Relaxed structures from a DFT study of a Ga dangling bond (backed by three N) near the interface of SiO2 on the polar faces of Al0.25Ga0.75N

They can include metastable forms and reference structures, such as a clean host or a free molecule. Learned potentials proposed many of the starting structures, and made any amorphous part.

A reaction's end (Al20ClGa59H6N75O73Si33, net moment 1 μB), relaxed in r2SCAN:
267
Lattice="11.4786 0 0 -0.4415 11.4701 0 0.8757 -0.6175 24.9292" pbc="T T T"
N 2.283 8.833 0.438
N 8.474 7.175 0.486
N 4.607 11.054 0.565
N 9.385 4.151 0.667
N 6.225 4.888 0.735
N 3.284 5.712 0.701
N 0.144 6.439 0.685
N 5.407 7.927 0.667
N 1.019 3.386 0.833
N 10.731 9.551 0.832
N 7.762 10.322 0.825
N 1.854 0.403 0.867
N 10.355 1.128 0.916
N 7.205 1.898 0.854
N 4.116 2.691 0.943
Ga 8.014 5.401 1.243
Ga 10.273 7.7 1.22
Ga 4.08 9.293 1.201
Ga 6.771 0.078 1.335
Ga 3.728 0.839 1.287
Ga 11.138 4.691 1.318
Ga 1.906 7.021 1.25
Ga 7.199 8.513 1.296
Al 1.03 10.052 1.268
Al 0.574 1.65 1.448
Ga 8.992 2.386 1.39
Ga 2.772 3.969 1.41
Al 5.006 6.17 1.364
Al 9.465 10.847 1.417
Ga 5.893 3.164 1.492
N 8.016 5.436 3.23
N 1.96 6.992 3.24
N 10.256 7.702 3.197
N 7.142 8.474 3.244
N 4.095 9.211 3.205
N 1.086 9.962 3.184
N 6.758 0.075 3.285
N 3.716 0.841 3.265
N 0.61 1.634 3.31
N 8.953 2.394 3.334
N 2.796 3.984 3.345
N 11.154 4.675 3.264
N 4.994 6.206 3.269
N 9.425 10.781 3.288
N 5.893 3.194 3.404
Ga 1.939 0.311 3.846
Ga 10.761 9.485 3.838
Ga 10.303 1.11 3.905
Ga 4.106 2.638 3.934
Ga 1.019 3.427 3.927
Ga 9.374 4.198 3.906
Al 6.304 4.962 3.916
Al 3.252 5.73 3.897
Ga 0.149 6.465 3.854
Ga 8.494 7.209 3.879
Al 5.411 7.975 3.858
Al 2.373 8.74 3.86
Ga 7.642 10.262 3.903
Ga 4.559 11.005 3.903
Ga 7.189 1.856 3.957
N 1.931 0.31 5.788
N 10.297 1.093 5.837
N 6.312 4.951 5.816
N 3.227 5.724 5.806
N 0.174 6.425 5.829
N 8.499 7.225 5.833
N 5.406 8.005 5.776
N 2.402 8.703 5.785
N 10.751 9.486 5.782
N 7.169 1.812 5.894
N 4.101 2.625 5.88
N 0.987 3.43 5.859
N 9.425 4.199 5.851
N 7.603 10.29 5.859
N 4.588 10.982 5.87
Ga 0.606 1.597 6.412
Ga 8.959 2.383 6.429
Al 11.165 4.672 6.432
Al 1.916 6.951 6.397
Ga 10.283 7.712 6.426
Al 4.133 9.233 6.445
Ga 1.044 9.993 6.398
Ga 9.411 10.76 6.425
Al 6.749 0.06 6.488
Ga 3.689 0.808 6.461
Ga 5.885 3.163 6.489
Ga 2.771 3.929 6.456
Ga 8.067 5.444 6.513
Ga 5.003 6.228 6.498
Ga 7.165 8.494 6.5
N 0.648 1.543 8.338
N 8.952 2.37 8.341
N 11.16 4.626 8.32
N 1.922 6.907 8.302
N 1.056 10.027 8.342
N 6.745 0.07 8.392
N 3.658 0.842 8.416
N 5.855 3.196 8.45
N 2.804 3.874 8.419
N 10.255 7.716 8.367
N 4.175 9.205 8.363
N 9.425 10.746 8.36
N 8.023 5.42 8.471
N 5.052 6.222 8.509
N 7.128 8.47 8.473
Ga 10.311 1.101 8.904
Al 4.123 2.609 8.938
Ga 0.101 6.424 8.914
Ga 2.373 8.714 8.879
Al 1.92 0.299 8.969
Ga 7.205 1.867 9.028
Ga 0.986 3.331 8.99
Ga 9.393 4.131 9.023
Ga 3.27 5.66 9.007
Ga 10.766 9.485 8.993
Ga 7.661 10.27 9.044
Al 6.316 4.922 9.143
Ga 8.498 7.219 9.109
Ga 4.543 11.016 9.063
Al 5.421 7.991 9.164
N 10.336 1.167 10.774
N 4.103 2.629 10.801
N 0.136 6.433 10.833
N 2.368 8.597 10.803
N 1.904 0.243 10.853
N 9.419 4.064 10.947
N 7.267 1.871 10.967
N 0.961 3.238 10.967
N 10.816 9.482 10.952
N 7.744 10.307 10.982
N 6.322 4.91 11.105
N 3.196 5.645 11.085
N 8.513 7.228 11.054
N 4.492 11.001 11.068
Al 1.849 6.889 11.191
N 5.349 8.058 11.155
Ga 2.726 3.793 11.351
Ga 9.573 10.868 11.442
Ga 3.636 0.91 11.548
Ga 11.184 4.634 11.507
Ga 1.139 9.936 11.477
Ga 6.785 0.096 11.601
Al 0.562 1.381 11.63
Al 9.037 2.302 11.552
Ga 5.864 3.056 11.599
Ga 8.175 5.393 11.682
Ga 10.314 7.713 11.702
Al 3.917 9.28 11.66
Ga 5.014 6.203 11.831
Ga 7.238 8.56 11.753
O 11.222 0.198 12.931
O 5.297 2.153 13.111
O 2.618 9.576 13.068
O 9.307 1.935 13.236
O 11.511 5.121 13.231
H 10.576 7.854 13.208
Cl 2.266 1.775 13.303
O 6.887 -0.114 13.366
O 8.827 5.331 13.369
O 7.453 8.894 13.541
O 5.008 6.06 13.656
Si 10.152 0.828 14.053
Si 10.213 5.259 14.181
Si 7.325 10.345 14.251
O 8.813 11.017 14.5
Si 5.392 2.498 14.682
Si 2.983 9.416 14.69
O 6.612 3.578 14.785
O 3.739 8.005 14.803
O 3.982 10.652 14.874
Si 4.297 6.502 15.039
O 3.965 3.134 15.115
O 10.255 3.977 15.163
O 10.275 6.55 15.194
O 10.994 1.483 15.274
O 2.999 5.528 15.307
O 5.72 1.264 15.68
O 1.309 3.425 15.665
O 6.507 10.314 15.661
Si 2.818 3.998 15.842
O 1.812 9.456 15.797
Si 5.574 -0.332 15.902
Si 11.247 2.967 15.912
O 7.942 5.616 15.951
Si 7.314 4.115 16.128
Si 9.118 6.707 16.302
O 5.228 6.542 16.397
H 2.643 1.016 16.503
O 8.711 8.284 16.462
O 8.309 2.991 16.72
O 10.931 9.737 16.667
O 6.131 4.257 17.238
Si 0.962 9.424 17.182
Si 9.475 9.44 17.317
O 3.118 3.928 17.405
O 4.588 10.756 17.371
O 10.793 2.966 17.485
O 8.581 10.77 17.562
Si 5.747 5.747 17.742
O 9.643 6.272 17.775
Si 9.252 2.939 18.041
O 1.055 7.983 17.957
O 1.456 10.573 18.244
O 7.082 6.277 18.541
Si 3.225 4.699 18.798
O 4.541 5.653 18.812
O 9.842 8.938 18.822
Si 5.32 -0.336 18.913
Si 8.467 0.064 18.901
O 8.993 1.585 18.865
Si 8.606 5.788 18.926
O 6.88 0.013 19.019
O 8.817 4.176 19.01
O 1.923 5.635 18.986
O 4.508 1.032 19.222
Si 1.434 7.137 19.308
Si 1.663 -0.325 19.761
O 4.462 9.846 19.825
O 3.359 3.509 19.867
O 2.065 1.231 19.968
O 2.668 7.899 20.012
Si 3.532 1.934 20.15
O 11.158 10.901 20.149
Si 9.923 9.861 20.159
O 8.601 10.776 20.22
O 9.023 6.463 20.325
O 11.664 6.941 20.342
Si 3.285 9.202 20.738
O 2.124 10.33 20.83
Si 10.258 7.158 21.099
O 10.05 8.752 21.31
O 4.229 1.944 21.606
O 5.787 -0.208 22.055
O 3.65 8.741 22.262
Si 5.21 1.176 22.611
O 10.159 6.501 22.612
O 6.151 8.643 23.136
O 5.359 4.219 23.198
O 1.58 7.298 23.206
O 11.479 4.262 23.266
O 2.75 4.696 23.326
O 10.185 1.911 23.364
O 6.407 1.951 23.392
O 8.774 4.107 23.359
O 7.401 6.261 23.38
O 8.189 -0.555 23.545
O 1.544 0.877 23.487
O 4.665 6.625 23.521
Si 2.695 8.385 23.546
Ga 6 10.384 23.49
O 8.722 8.336 23.552
O 10.324 10.352 23.608
Ga 7.012 3.729 23.718
Ga 1.183 5.567 23.657
Si 8.957 6.754 23.677
O 1.949 9.845 23.686
O 4.131 0.592 23.756
Si 10.199 3.457 23.778
Si 4.199 5.083 23.825
Si 6.145 7.242 23.816
Ga 11.273 0.594 23.865
Si 2.693 -0.075 24.037
Si 8.848 9.864 23.983
H 1.926 2.754 24.737
H 11.556 9.027 24.74
H 8.04 1.254 24.758
H 5.104 2.123 24.861

A reaction's end (Al20ClGa59H6N75O73Si33, net moment 1 μB), relaxed in r2SCAN:
267
Lattice="11.4786 0 0 -0.4415 11.4701 0 0.8757 -0.6175 24.9292" pbc="T T T"
N 2.29 8.835 0.448
N 8.483 7.175 0.494
N 4.617 11.058 0.582
N 9.394 4.153 0.683
N 6.231 4.889 0.745
N 3.286 5.712 0.723
N 0.151 6.442 0.704
N 5.412 7.929 0.69
N 1.026 3.389 0.847
N 10.747 9.561 0.844
N 7.778 10.322 0.837
N 1.87 0.407 0.862
N 10.367 1.128 0.927
N 7.218 1.9 0.865
N 4.125 2.692 0.949
Ga 10.284 7.71 1.234
Ga 4.086 9.298 1.219
Ga 6.785 0.081 1.348
Ga 3.737 0.843 1.306
Ga 11.146 4.696 1.339
Ga 8.022 5.402 1.254
Ga 1.912 7.028 1.27
Ga 7.211 8.515 1.311
Al 1.044 10.061 1.287
Ga 9.007 2.388 1.406
Ga 2.778 3.969 1.428
Al 5.011 6.17 1.379
Al 9.478 10.852 1.438
Al 0.587 1.651 1.458
Ga 5.902 3.165 1.5
N 8.031 5.451 3.242
N 10.27 7.723 3.213
N 4.101 9.228 3.221
N 1.097 9.984 3.202
N 6.77 0.089 3.299
N 3.722 0.855 3.281
N 0.623 1.645 3.321
N 8.971 2.406 3.349
N 11.166 4.691 3.284
N 5.002 6.22 3.279
N 1.968 7.015 3.256
N 7.155 8.487 3.258
N 9.44 10.796 3.31
N 5.905 3.206 3.412
N 2.803 3.998 3.361
Ga 1.946 0.33 3.879
Ga 10.321 1.125 3.932
Ga 4.117 2.654 3.945
Ga 1.026 3.437 3.948
Ga 9.388 4.212 3.925
Al 6.316 4.978 3.921
Al 3.258 5.75 3.909
Ga 0.159 6.483 3.876
Ga 8.511 7.225 3.894
Al 5.419 7.991 3.868
Al 2.378 8.762 3.885
Ga 10.778 9.503 3.866
Ga 7.657 10.276 3.919
Ga 4.569 11.023 3.918
Ga 7.206 1.874 3.967
N 1.937 0.344 5.824
N 6.325 4.979 5.816
N 3.231 5.761 5.811
N 8.523 7.253 5.848
N 5.413 8.032 5.78
N 2.404 8.743 5.811
N 10.774 9.518 5.814
N 10.319 1.116 5.867
N 7.19 1.841 5.902
N 4.111 2.653 5.885
N 0.993 3.449 5.879
N 9.442 4.22 5.872
N 0.185 6.456 5.85
N 7.622 10.315 5.876
N 4.597 11.012 5.885
Al 1.926 6.988 6.424
Al 6.763 0.091 6.487
Ga 3.698 0.843 6.481
Ga 0.617 1.628 6.476
Ga 8.98 2.403 6.456
Ga 5.897 3.191 6.484
Ga 2.779 3.964 6.458
Al 11.184 4.702 6.457
Ga 8.081 5.47 6.515
Ga 5.009 6.252 6.503
Ga 10.304 7.748 6.462
Ga 7.174 8.512 6.499
Al 4.14 9.26 6.457
Ga 1.056 10.036 6.459
Ga 9.43 10.785 6.453
N 11.19 4.675 8.343
N 1.931 6.966 8.324
N 6.76 0.112 8.384
N 3.673 0.889 8.436
N 0.654 1.585 8.421
N 8.979 2.393 8.375
N 5.867 3.233 8.436
N 2.813 3.925 8.395
N 10.281 7.779 8.411
N 4.18 9.236 8.373
N 1.071 10.1 8.425
N 9.439 10.774 8.392
N 8.042 5.455 8.467
N 5.061 6.252 8.498
N 7.133 8.49 8.465
Al 4.119 2.68 8.939
Ga 0.124 6.472 8.949
Ga 2.381 8.762 8.927
Ga 10.312 1.112 8.973
Ga 7.208 1.915 9.02
Ga 1.038 3.398 9.047
Ga 9.421 4.175 9.018
Ga 3.276 5.69 9.041
Ga 7.658 10.29 9.011
Ga 4.56 11.048 9.038
Al 1.96 0.374 9.056
Al 6.326 4.956 9.122
Ga 8.517 7.254 9.106
Ga 10.784 9.545 9.08
Al 5.425 8.012 9.158
N 4.098 2.725 10.775
N 10.303 1.13 10.878
N 9.437 4.116 10.929
N 0.159 6.498 10.874
N 2.362 8.689 10.861
N 7.692 10.303 10.934
N 1.99 0.396 11.003
N 7.26 1.922 10.968
N 0.993 3.314 11.004
N 3.213 5.729 11.036
N 8.537 7.267 11.048
N 4.531 11.024 11.031
N 6.331 4.935 11.071
N 10.833 9.589 11.081
Al 1.882 6.958 11.21
N 5.35 8.078 11.157
Ga 6.79 0.127 11.531
Ga 3.801 1.009 11.528
Al 9.021 2.38 11.549
Ga 11.201 4.682 11.525
Ga 9.438 10.843 11.524
Al 0.553 1.542 11.569
Ga 5.829 3.093 11.566
Ga 8.163 5.424 11.644
Ga 1.185 10.06 11.599
Ga 2.763 3.885 11.707
Ga 10.334 7.752 11.744
Ga 7.219 8.556 11.71
Al 3.944 9.329 11.662
Ga 4.995 6.202 11.796
O 5.078 1.984 13.017
O 2.611 9.791 13.1
O 11.692 0.948 13.181
O 9.302 2.155 13.243
O 6.941 -0.008 13.307
O 11.396 5.143 13.266
H 10.541 7.871 13.258
O 8.699 5.33 13.359
O 7.486 8.959 13.486
O 5.061 5.867 13.608
O 9.071 11.064 13.794
Si 10.279 1.107 13.967
Si 7.483 10.458 14.068
Si 10.081 5.276 14.175
O 3.514 7.744 14.308
Si 5.199 2.348 14.61
Si 3.033 9.254 14.625
O 6.457 3.398 14.723
Si 4.205 6.375 14.876
O 4.362 10.115 14.876
O 3.769 2.988 15.014
O 10.085 4.037 15.209
O 2.926 5.411 15.208
O 10.124 6.579 15.173
Cl 2.122 0.563 15.454
O 10.634 1.526 15.486
O 5.481 1.087 15.585
O 1.112 3.419 15.619
O 6.882 10.563 15.587
Si 2.657 3.905 15.75
Si 5.324 10.981 15.841
O 7.768 5.609 15.87
O 1.996 9.158 15.859
Si 11.053 3.031 15.988
Si 7.147 4.087 16.026
O 5.063 6.628 16.271
Si 8.964 6.68 16.276
H 2.968 0.499 16.42
O 8.652 8.28 16.501
O 11.011 9.549 16.636
O 8.13 3.02 16.738
O 5.915 4.299 17.068
Si 1.036 9.218 17.175
O 2.954 3.847 17.318
Si 9.543 9.368 17.325
O 4.814 10.578 17.318
O 10.625 3.113 17.563
Si 5.595 5.795 17.601
O 8.751 10.766 17.577
O 9.47 6.185 17.735
O 1.06 7.794 17.973
Si 9.07 2.983 18.066
O 1.551 10.387 18.213
O 6.918 6.291 18.453
Si 3.168 4.593 18.714
O 4.386 5.666 18.659
O 8.88 1.591 18.845
O 9.893 8.872 18.832
Si 8.547 0.021 18.902
Si 8.424 5.79 18.91
Si 4.984 10.944 18.886
O 6.979 -0.204 19.063
O 4.598 0.85 19.138
O 8.569 4.176 19.061
O 1.857 5.458 19.09
Si 1.395 6.983 19.354
Si 1.762 -0.435 19.705
O 3.509 3.38 19.708
O 2.163 1.131 19.833
O 4.502 9.659 19.774
Si 3.64 1.811 20.038
O 2.608 7.784 20.061
O 11.266 10.81 20.115
Si 10.002 9.815 20.157
O 8.734 10.797 20.229
O 8.891 6.504 20.279
O 11.58 6.816 20.33
Si 3.312 9.078 20.727
O 2.224 10.275 20.805
Si 10.178 7.104 21.069
O 10.073 8.706 21.312
O 4.302 1.868 21.505
O 5.789 -0.266 22.065
O 3.667 8.656 22.26
Si 5.238 1.144 22.585
O 10.083 6.442 22.573
O 5.341 4.173 23.234
O 1.559 7.307 23.235
O 6.156 8.631 23.16
O 11.474 4.274 23.281
O 2.748 4.696 23.343
O 6.436 1.925 23.356
O 10.201 1.909 23.377
O 8.771 4.086 23.377
O 7.392 6.249 23.404
O 1.551 0.874 23.489
O 4.678 6.6 23.541
Ga 6.015 10.371 23.518
O 8.201 -0.564 23.558
O 8.737 8.329 23.559
Si 2.7 8.375 23.554
O 10.338 10.348 23.608
O 4.135 0.629 23.736
Ga 7.011 3.704 23.726
Ga 1.185 5.569 23.678
Si 8.946 6.744 23.686
O 1.997 9.855 23.661
Si 10.203 3.455 23.793
Si 6.144 7.232 23.843
Ga 11.285 0.589 23.878
Si 4.199 5.067 23.85
Si 2.714 -0.066 24.03
Si 8.864 9.857 23.993
H 8.058 1.254 24.768
H 1.932 2.762 24.751
H 11.57 9.037 24.751
H 5.092 2.118 24.864

A reaction's end (Al20ClGa59H6N75O73Si33, net moment 1 μB), relaxed in r2SCAN:
267
Lattice="11.4786 0 0 -0.4415 11.4701 0 0.8757 -0.6175 24.9292" pbc="T T T"
N 2.253 8.848 0.436
N 8.448 7.188 0.503
N 4.574 11.061 0.571
N 9.351 4.163 0.67
N 6.196 4.899 0.732
N 3.25 5.724 0.7
N 0.111 6.453 0.681
N 5.381 7.933 0.671
N 0.983 3.4 0.832
N 10.705 9.567 0.831
N 7.732 10.324 0.825
N 1.822 0.417 0.856
N 10.323 1.143 0.921
N 7.172 1.908 0.853
N 4.08 2.705 0.943
Ga 7.981 5.411 1.247
Ga 1.872 7.035 1.245
Ga 10.246 7.717 1.222
Ga 4.048 9.298 1.2
Ga 6.742 0.089 1.331
Ga 3.691 0.853 1.286
Ga 11.103 4.705 1.317
Ga 7.168 8.52 1.302
Al 1 10.07 1.27
Al 0.543 1.664 1.447
Ga 8.957 2.399 1.39
Ga 2.733 3.984 1.409
Al 4.972 6.178 1.362
Al 9.433 10.86 1.414
Ga 5.858 3.175 1.485
N 7.973 5.452 3.231
N 1.917 7.016 3.235
N 10.217 7.725 3.198
N 7.098 8.49 3.246
N 4.049 9.228 3.201
N 1.042 9.989 3.188
N 6.713 0.097 3.282
N 3.666 0.861 3.265
N 0.569 1.655 3.311
N 8.909 2.414 3.333
N 2.75 4.005 3.343
N 11.111 4.696 3.265
N 4.949 6.222 3.264
N 9.382 10.802 3.289
N 5.848 3.212 3.397
Ga 10.718 9.507 3.839
Ga 1.891 0.336 3.86
Ga 10.259 1.134 3.901
Ga 4.061 2.661 3.928
Ga 0.976 3.45 3.932
Ga 9.333 4.217 3.908
Al 6.258 4.978 3.913
Al 3.205 5.752 3.894
Ga 0.109 6.486 3.852
Ga 8.453 7.225 3.871
Al 5.362 7.991 3.852
Al 2.324 8.762 3.86
Ga 7.595 10.281 3.893
Ga 4.511 11.025 3.894
Ga 7.144 1.881 3.955
N 1.867 0.346 5.81
N 10.24 1.125 5.835
N 6.255 4.971 5.81
N 3.169 5.755 5.799
N 0.124 6.455 5.826
N 8.45 7.243 5.821
N 5.343 8.026 5.764
N 2.339 8.738 5.786
N 10.695 9.515 5.789
N 7.542 10.315 5.849
N 7.114 1.845 5.894
N 4.046 2.655 5.868
N 0.936 3.462 5.866
N 9.377 4.223 5.855
N 4.524 11.009 5.858
Ga 0.536 1.641 6.426
Ga 8.903 2.411 6.434
Al 11.116 4.708 6.438
Al 1.865 6.982 6.402
Ga 10.23 7.733 6.417
Al 4.073 9.259 6.435
Ga 0.985 10.024 6.41
Ga 9.346 10.793 6.402
Al 6.681 0.091 6.465
Ga 3.639 0.848 6.459
Ga 5.817 3.19 6.498
Ga 2.727 3.962 6.462
Ga 8.008 5.463 6.502
Ga 4.942 6.246 6.498
Ga 7.106 8.506 6.468
N 11.11 4.685 8.326
N 1.865 6.958 8.304
N 4.105 9.229 8.35
N 9.329 10.788 8.341
N 6.654 0.108 8.358
N 3.594 0.886 8.41
N 0.548 1.608 8.369
N 8.891 2.401 8.356
N 2.76 3.918 8.41
N 10.191 7.747 8.36
N 7.064 8.474 8.429
N 0.972 10.075 8.38
N 5.775 3.225 8.46
N 7.959 5.437 8.455
N 4.989 6.238 8.492
Al 1.857 0.381 8.923
Ga 10.213 1.118 8.922
Ga 0.06 6.48 8.931
Ga 2.316 8.749 8.892
Ga 7.123 1.901 9.009
Al 4.04 2.652 9.005
Ga 0.969 3.421 9.002
Ga 9.344 4.176 9.014
Ga 10.644 9.521 8.957
Ga 7.544 10.284 8.961
Al 6.251 4.949 9.144
Ga 3.205 5.695 9.059
Ga 8.435 7.228 9.084
Al 5.357 8 9.13
Ga 4.462 11.036 9.055
N 1.797 0.384 10.815
N 11.572 6.516 10.85
N 10.198 1.126 10.855
N 7.191 1.896 10.94
N 4.013 2.634 10.868
N 9.372 4.111 10.936
N 2.264 8.726 10.851
N 7.56 10.295 10.878
N 0.928 3.338 10.957
N 8.465 7.23 11.026
N 10.644 9.553 10.952
N 4.41 10.986 11.041
N 6.268 4.935 11.108
N 3.142 5.752 11.06
N 5.307 8.051 11.088
Ga 0.966 10.055 11.198
Al 1.804 6.984 11.275
Al 0.456 1.581 11.367
Ga 9.293 10.826 11.412
Ga 6.659 0.124 11.534
Al 8.921 2.378 11.532
Ga 11.142 4.702 11.504
Ga 3.584 0.896 11.578
Ga 5.78 3.087 11.601
Ga 2.706 3.881 11.734
Ga 8.114 5.413 11.707
Ga 10.238 7.737 11.716
Ga 7.148 8.532 11.653
Al 3.917 9.241 11.716
Ga 4.935 6.228 11.821
O 11.632 1.098 13.112
O 5.424 2.198 13.158
O 9.233 2.175 13.242
O 11.46 5.181 13.228
H 10.498 7.907 13.217
O 6.929 -0.115 13.286
O 3.121 9.012 13.276
O 8.788 5.334 13.4
O 7.582 8.902 13.404
H 1.002 0.93 13.615
Cl 2.887 0.56 13.687
O 5.033 6.241 13.651
O 9.083 11.073 13.731
Si 10.156 1.126 13.986
Si 7.508 10.378 14.021
Si 10.183 5.273 14.205
Si 5.472 2.38 14.748
Si 3.256 9.133 14.895
O 6.611 3.528 14.982
Si 4.366 6.297 15.12
O 4.432 10.207 15.082
O 10.329 3.994 15.197
O 3.123 5.223 15.162
O 10.255 6.551 15.233
O 3.994 2.798 15.258
O 10.731 1.465 15.445
O 3.672 7.702 15.459
O 5.888 1.105 15.649
O 1.343 3.166 15.608
O 7.032 10.45 15.566
Si 2.852 3.77 15.817
O 1.932 9.501 15.798
Si 5.528 10.995 15.945
Si 11.252 2.952 15.981
O 8.035 5.493 16.1
Si 7.395 3.993 16.3
O 5.408 6.163 16.381
Si 9.164 6.649 16.411
O 8.759 8.228 16.605
O 10.99 9.687 16.718
O 8.448 2.881 16.824
Si 1.06 9.398 17.17
O 3.058 3.893 17.393
Si 9.556 9.383 17.437
O 6.308 4.065 17.514
O 5.163 10.65 17.471
O 10.913 3.021 17.571
O 8.656 10.709 17.736
Si 5.859 5.587 17.841
O 9.736 6.224 17.869
O 1.139 7.964 17.973
Si 9.383 2.904 18.158
O 1.558 10.557 18.22
O 7.16 6.21 18.64
Si 3.26 4.657 18.778
O 4.582 5.603 18.818
O 9.97 8.885 18.927
Si 5.552 -0.373 19.016
O 9.225 1.544 18.995
O 1.986 5.612 19.014
Si 8.694 5.746 19.021
Si 8.625 0.05 19.088
O 8.916 4.135 19.116
O 4.593 0.93 19.175
O 7.051 0.111 19.343
Si 1.516 7.12 19.328
Si 1.79 -0.342 19.734
O 3.466 3.458 19.818
O 2.155 1.223 19.907
O 4.623 9.785 19.865
O 2.749 7.896 20.022
Si 3.637 1.884 20.089
O 11.305 10.867 20.175
Si 10.088 9.819 20.254
O 9.11 6.454 20.404
O 11.759 6.889 20.38
O 8.774 10.736 20.382
Si 3.398 9.185 20.749
O 2.282 10.355 20.803
Si 10.37 7.125 21.163
O 10.24 8.719 21.406
O 4.31 1.922 21.552
O 5.766 -0.237 22.09
O 3.677 8.728 22.293
Si 5.223 1.168 22.62
O 10.216 6.481 22.684
O 6.17 8.636 23.139
O 5.326 4.189 23.217
O 1.564 7.312 23.206
O 11.482 4.23 23.28
O 2.726 4.716 23.319
O 6.421 1.941 23.399
O 10.141 1.911 23.372
O 8.758 4.117 23.354
O 7.407 6.263 23.387
O 1.513 0.894 23.482
O 4.673 6.611 23.515
O 8.737 8.338 23.534
Si 2.675 8.402 23.545
Ga 5.984 10.366 23.518
O 8.167 -0.554 23.556
O 10.305 10.366 23.622
O 4.099 0.637 23.747
Ga 6.996 3.73 23.717
Ga 1.153 5.577 23.654
Si 8.962 6.758 23.691
O 1.94 9.868 23.657
Si 10.177 3.458 23.781
Si 4.177 5.083 23.824
Si 6.143 7.235 23.819
Ga 11.246 0.608 23.869
Si 2.67 -0.053 24.023
Si 8.83 9.865 23.982
H 1.886 2.769 24.735
H 11.529 9.043 24.738
H 8.006 1.265 24.757
H 5.055 2.14 24.861
